Relaxed crystal structures

Li4P4O8N4H4·4H2O (P-1), relaxed in r2SCAN:
{"group": "P-1", "cell": {"a": 4.86, "b": 8.481, "c": 8.79, "alpha": 101.78, "beta": 102.6, "gamma": 94.28}, "sites": [["Li", "2i", 0.1334, 0.1385, 0.5009], ["Li", "2i", 0.1902, 0.4309, 0.0739], ["P", "2i", 0.3958, 0.7731, 0.0051], ["P", "2i", 0.4772, 0.9254, 0.7275], ["O", "2i", 0.1359, 0.334, 0.6642], ["O", "2i", 0.211, 0.6172, 0.9871], ["O", "2i", 0.247, 0.9707, 0.6056], ["O", "2i", 0.2884, 0.2318, 0.9574], ["O", "2i", 0.3335, 0.4896, 0.3059], ["O", "2i", 0.3158, 0.1794, 0.3362], ["N", "2i", 0.2981, 0.8328, 0.8334], ["N", "2i", 0.3188, 0.911, 0.1497], ["H", "2i", 0.0266, 0.6048, 0.3355], ["H", "2i", 0.0832, 0.8253, 0.7907], ["H", "2i", 0.1076, 0.9041, 0.1465], ["H", "2i", 0.1774, 0.3037, 0.7678], ["H", "2i", 0.351, 0.3842, 0.3355], ["H", "2i", 0.4742, 0.4529, 0.6681]]}

Zr2N2S (P-3m1), relaxed in r2SCAN:
{"group": "P-3m1", "cell": {"a": 3.618, "c": 6.44}, "sites": [["Zr", "2d", "1/3", "2/3", 0.296], ["N", "2d", "1/3", "2/3", 0.6342], ["S", "1a", 0, 0, 0]]}

Ca3AsN (Pm-3m), relaxed in PBEsol:
{"group": "Pm-3m", "cell": {"a": 4.703}, "sites": [["As", "1a", 0, 0, 0], ["N", "1b", 0.5, 0.5, 0.5], ["Ca", "3c", 0, 0.5, 0.5]]}

NaSc2O2N (P-3m1), relaxed in r2SCAN:
{"group": "P-3m1", "cell": {"a": 3.167, "c": 7.99}, "sites": [["Na", "1a", 0, 0, 0], ["O", "2d", "1/3", "2/3", 0.1995], ["Sc", "2d", "1/3", "2/3", 0.6641], ["N", "1b", 0, 0, 0.5]]}

NaSc3O2N2 (R-3m), relaxed in r2SCAN:
{"group": "R-3m", "cell": {"a": 3.171, "c": 31.755}, "sites": [["Na", "3a", 0, 0, 0], ["Sc", "3b", 0, 0, 0.5], ["Sc", "6c", 0, 0, 0.2489], ["N", "6c", 0, 0, 0.1258], ["O", "6c", 0, 0, 0.3835]]}

Be11C4N2 (P-4m2), relaxed in r2SCAN:
{"group": "P-4m2", "cell": {"a": 3.009, "c": 12.723}, "sites": [["Be", "1a", 0, 0, 0], ["Be", "1c", 0.5, 0.5, 0.5], ["Be", "1d", 0, 0, 0.5], ["Be", "2e", 0, 0, 0.167], ["Be", "2f", 0.5, 0.5, 0.1523], ["Be", "2e", 0, 0, 0.3317], ["Be", "2f", 0.5, 0.5, 0.3283], ["N", "2g", 0, 0.5, 0.0873], ["C", "2g", 0, 0.5, 0.755], ["C", "2g", 0, 0.5, 0.4151]]}

Be11C4N2 (Amm2), relaxed in r2SCAN:
{"group": "Amm2", "cell": {"a": 2.994, "b": 3.072, "c": 26.078}, "sites": [["Be", "2a", 0, 0, 0], ["Be", "2a", 0, 0, 0.0813], ["Be", "2a", 0, 0, 0.162], ["Be", "2a", 0, 0, 0.2441], ["Be", "2a", 0, 0, 0.3271], ["Be", "2a", 0, 0, 0.41], ["Be", "2b", 0.5, 0, 0.5744], ["Be", "2b", 0.5, 0, 0.6598], ["Be", "2b", 0.5, 0, 0.7438], ["Be", "2b", 0.5, 0, 0.8267], ["Be", "2b", 0.5, 0, 0.9101], ["C", "2a", 0, 0, 0.6176], ["C", "2a", 0, 0, 0.7837], ["C", "2b", 0.5, 0, 0.2008], ["C", "2b", 0.5, 0, 0.3667], ["N", "2a", 0, 0, 0.9405], ["N", "2b", 0.5, 0, 0.0409]]}

Be11C4N2 (I4/mmm), relaxed in r2SCAN:
{"group": "I4/mmm", "cell": {"a": 3.062, "c": 26.644}, "sites": [["Be", "2a", 0, 0, 0], ["Be", "4d", 0, 0.5, 0.25], ["Be", "8g", 0, 0.5, 0.0877], ["Be", "8g", 0, 0.5, 0.1689], ["C", "4e", 0, 0, 0.2095], ["C", "4e", 0, 0, 0.3716], ["N", "4e", 0, 0, 0.057]]}

Be11C4N2 (R-3m), relaxed in r2SCAN:
{"group": "R-3m", "cell": {"a": 3.035, "c": 45.435}, "sites": [["Be", "3a", 0, 0, 0], ["Be", "6c", 0, 0, 0.3747], ["Be", "6c", 0, 0, 0.0707], ["Be", "6c", 0, 0, 0.2355], ["Be", "6c", 0, 0, 0.4588], ["Be", "6c", 0, 0, 0.1529], ["C", "6c", 0, 0, 0.4174], ["C", "6c", 0, 0, 0.1942], ["N", "6c", 0, 0, 0.0333]]}

Be11C4N2 (P63mc), relaxed in r2SCAN:
{"group": "P6_3mc", "cell": {"a": 3.003, "c": 29.644}, "sites": [["N", "2a", 0, 0, 0], ["Be", "2a", 0, 0, 0.0522], ["Be", "2a", 0, 0, 0.1889], ["Be", "2a", 0, 0, 0.3168], ["Be", "2a", 0, 0, 0.4433], ["C", "2a", 0, 0, 0.2507], ["N", "2b", "1/3", "2/3", 0.0856], ["Be", "2b", "1/3", "2/3", 0.147], ["Be", "2b", "1/3", "2/3", 0.2738], ["Be", "2b", "1/3", "2/3", 0.4017], ["C", "2b", "1/3", "2/3", 0.3357], ["Be", "2b", "1/3", "2/3", 0.6038], ["Be", "2b", "1/3", "2/3", 0.7318], ["Be", "2b", "1/3", "2/3", 0.8587], ["Be", "2b", "1/3", "2/3", 0.9891], ["C", "2b", "1/3", "2/3", 0.6657], ["C", "2b", "1/3", "2/3", 0.9207]]}
